Relaxed structures: Fm-3m ThGe(100) on Immm LiC(112)

5 cells of ThGe(100) on 4 of LiC(112), with [001] along [1-10]; the film is strained by +3.7% and −1.7% in the plane and +0.1% along its normal. The learned potential PET-MAD placed the film on the substrate, for up to three pairs of terminations. DFT then relaxed up to 6 Å on each side of the interface, with the rest of the substrate held and the rest of the film rigid, and the same atoms of each slab alone.

The interface (80 C, 20 Ge, 80 Li and 20 Th atoms), relaxed in r2SCAN+rVV10:
200
Lattice="1.287 5.8591 0 -14.761 5.8591 0 0 0 43.2" pbc="T T F"
C -4.04 3.183 6.898
C -0.028 3.183 6.898
C -10.777 9.042 6.898
C -6.765 9.042 6.898
Li -1.92 2.285 7.042
Li -12.668 8.144 7.042
Li -8.656 8.144 7.042
Li -4.645 8.144 7.042
Li -9.331 4.927 7.167
Li -5.319 4.927 7.167
Li -1.307 4.927 7.167
Li -12.056 10.786 7.167
C -7.258 4.074 7.265
C -3.246 4.074 7.265
C 0.766 4.074 7.265
C -9.983 9.934 7.265
C -13.153 6.513 8.652
C -9.141 6.513 8.652
C -5.129 6.513 8.652
C -1.117 6.513 8.652
Li -11.081 5.475 8.928
Li -7.069 5.475 8.928
Li -3.057 5.475 8.928
Li 0.955 5.475 8.928
Li -3.787 2.548 9.027
Li 0.225 2.548 9.027
Li -10.524 8.407 9.027
Li -6.512 8.407 9.027
C -1.708 1.489 9.264
C -12.457 7.348 9.264
C -8.445 7.348 9.264
C -4.433 7.348 9.264
C -7.573 3.975 10.704
C -3.561 3.975 10.704
C 0.451 3.975 10.704
C -10.298 9.834 10.704
Li -5.476 2.922 10.91
Li -1.464 2.922 10.91
Li -12.213 8.782 10.91
Li -8.201 8.782 10.91
Li -12.92 5.875 10.98
Li -8.908 5.875 10.98
Li -4.896 5.875 10.98
Li -0.884 5.875 10.98
C -10.825 4.838 11.188
C -6.813 4.838 11.188
C -2.801 4.838 11.188
C -13.55 10.697 11.188
C -1.949 1.436 12.643
C -12.698 7.295 12.643
C -8.686 7.295 12.643
C -4.674 7.295 12.643
Li -7.309 3.341 12.94
Li -3.297 3.341 12.94
Li 0.715 3.341 12.94
Li -14.612 6.254 12.855
Li -10.6 6.254 12.855
Li -6.588 6.254 12.855
Li -2.576 6.254 12.855
Li -10.034 9.2 12.94
C -5.211 2.299 13.151
C -1.199 2.299 13.151
C -11.948 8.158 13.151
C -7.936 8.158 13.151
C -11.1 4.754 14.597
C -7.088 4.754 14.597
C -3.075 4.754 14.597
C 0.936 4.754 14.597
Li -9.002 3.713 14.809
Li -4.989 3.713 14.809
Li -0.978 3.713 14.809
Li -11.726 9.572 14.809
Li -1.698 0.8 14.893
Li -12.447 6.659 14.893
Li -8.435 6.659 14.893
Li -4.423 6.659 14.893
C -10.349 5.618 15.105
C -6.337 5.618 15.105
C -2.325 5.618 15.105
C -13.074 11.477 15.105
C -5.489 2.213 16.55
C -1.477 2.213 16.55
C -12.226 8.072 16.55
C -8.214 8.072 16.55
Li -6.836 4.118 16.847
Li -2.824 4.118 16.847
Li -14.14 7.031 16.762
Li -10.128 7.031 16.762
Li -6.116 7.031 16.762
Li -2.104 7.031 16.762
Li -13.573 9.977 16.847
Li -9.561 9.977 16.847
C -4.738 3.077 17.059
C -0.726 3.077 17.059
C -11.475 8.936 17.059
C -7.463 8.936 17.059
C -10.627 5.532 18.504
C -6.615 5.532 18.504
C -2.603 5.532 18.504
C -13.352 11.391 18.504
Li -8.529 4.49 18.716
Li -4.517 4.49 18.716
Li -0.505 4.49 18.716
Li -11.254 10.349 18.716
Li -1.225 1.577 18.801
Li -11.974 7.437 18.801
Li -7.962 7.436 18.801
Li -3.95 7.436 18.801
C -13.888 6.395 19.013
C -9.876 6.395 19.013
C -5.864 6.395 19.013
C -1.852 6.395 19.013
C -0.995 2.979 20.446
C -5.02 2.99 20.471
C -11.756 8.816 20.463
C -7.73 8.856 20.491
Li -2.921 1.951 20.657
Li -13.643 7.774 20.659
Li -9.639 7.798 20.704
Li -5.65 7.824 20.688
Li -13.081 10.724 20.745
Li -10.391 4.893 20.765
Li -6.326 4.939 20.759
Li -2.363 4.888 20.758
C -0.233 3.84 20.938
C -10.98 9.672 20.938
C -8.268 3.887 20.95
C -4.276 3.862 20.968
C -14.101 6.253 22.387
C -2.163 6.277 22.436
C -6.085 6.436 22.433
Li -8.056 5.377 22.478
C -10.187 6.271 22.492
Li -0.652 2.299 22.632
Li -4.069 5.277 22.639
Li -0.029 5.286 22.581
Li -12.079 5.091 22.675
Li -11.559 8.192 22.733
C -2.637 1.283 22.825
Li -4.694 2.42 22.774
Li -7.498 8.31 22.85
C -13.431 7.104 23.013
C -9.441 7.149 22.985
C -5.354 7.229 23.075
Li -2.411 2.928 24.015
C -0.584 3.878 24.243
C -7.919 4.248 24.35
C -4.154 3.895 24.43
Li -6.259 5.516 24.397
C -11.423 9.481 24.378
Li -13.929 5.64 24.631
C -9.008 3.724 24.684
Li -2.078 5.559 24.75
Li -9.473 8.534 24.726
Li -13.449 8.576 24.678
Li -6.262 2.853 24.823
C 0.231 4.679 24.756
Li -9.491 5.819 24.762
C -4.509 4.673 25.37
C -11.27 9.771 25.602
Ge -8.509 6.784 27.103
Ge 0.199 1.96 27.221
Th -3.033 2.733 27.411
Th -8.949 3.791 27.367
Th 0.627 4.966 27.388
Ge -2.269 5.688 27.406
Ge -10.83 10.399 27.369
Ge -6.062 3.096 27.453
Th -5.32 6.067 27.465
Th -11.53 7.467 27.454
Th 0.099 2.04 30.338
Th -8.462 6.73 30.34
Ge -2.944 2.65 30.351
Th -6.031 3.225 30.404
Ge -9.144 3.811 30.359
Ge 0.779 4.962 30.375
Th -2.311 5.574 30.384
Ge -5.406 6.14 30.411
Ge -11.551 7.309 30.351
Th -10.919 10.24 30.389
Ge 0.119 2.046 33.388
Th -2.957 2.629 33.381
Ge -6.043 3.218 33.388
Th -9.118 3.801 33.381
Th 0.768 4.973 33.381
Ge -2.318 5.562 33.388
Th -5.394 6.144 33.381
Ge -8.48 6.734 33.388
Th -11.556 7.316 33.381
Ge -10.917 10.249 33.388
Th 0.123 2.043 36.316
Th -6.039 3.215 36.316
Th -2.314 5.559 36.316
Th -8.476 6.731 36.316
Th -10.913 10.246 36.316
Ge -2.954 2.629 36.489
Ge -9.116 3.801 36.489
Ge 0.77 4.973 36.489
Ge -5.392 6.145 36.489
Ge -11.554 7.316 36.489

The strained slab of Fm-3m ThGe(100) alone (20 Ge and 20 Th atoms), relaxed in r2SCAN+rVV10:
40
Lattice="1.287 5.8591 0 -14.761 5.8591 0 0 0 22.4" pbc="T T F"
Ge -5.606 3.595 6.627
Ge -11.768 4.767 6.627
Ge -1.882 5.939 6.627
Ge -8.043 7.111 6.627
Ge -14.205 8.283 6.627
Th -2.526 3.009 6.768
Th -8.687 4.181 6.768
Th -4.963 6.525 6.768
Th -11.125 7.696 6.768
Th -13.562 11.212 6.768
Ge -2.526 3.009 9.699
Th -5.607 3.594 9.679
Ge -8.688 4.181 9.699
Th -11.769 4.766 9.679
Th -1.883 5.938 9.679
Ge -4.963 6.524 9.699
Th -8.044 7.11 9.679
Ge -11.125 7.696 9.699
Th -14.206 8.282 9.679
Ge -13.563 11.211 9.699
Th -2.524 3.007 12.7
Ge -5.61 3.596 12.706
Th -8.686 4.179 12.7
Ge -11.772 4.768 12.706
Ge -1.885 5.94 12.706
Th -4.961 6.522 12.7
Ge -8.047 7.112 12.706
Th -11.123 7.694 12.7
Ge -14.209 8.283 12.706
Th -13.561 11.21 12.7
Th -5.606 3.593 15.635
Th -11.768 4.765 15.635
Th -1.881 5.937 15.635
Th -8.043 7.108 15.635
Th -14.205 8.28 15.635
Ge -2.522 3.007 15.807
Ge -8.683 4.179 15.807
Ge -4.959 6.523 15.807
Ge -11.121 7.694 15.807
Ge -13.558 11.21 15.807
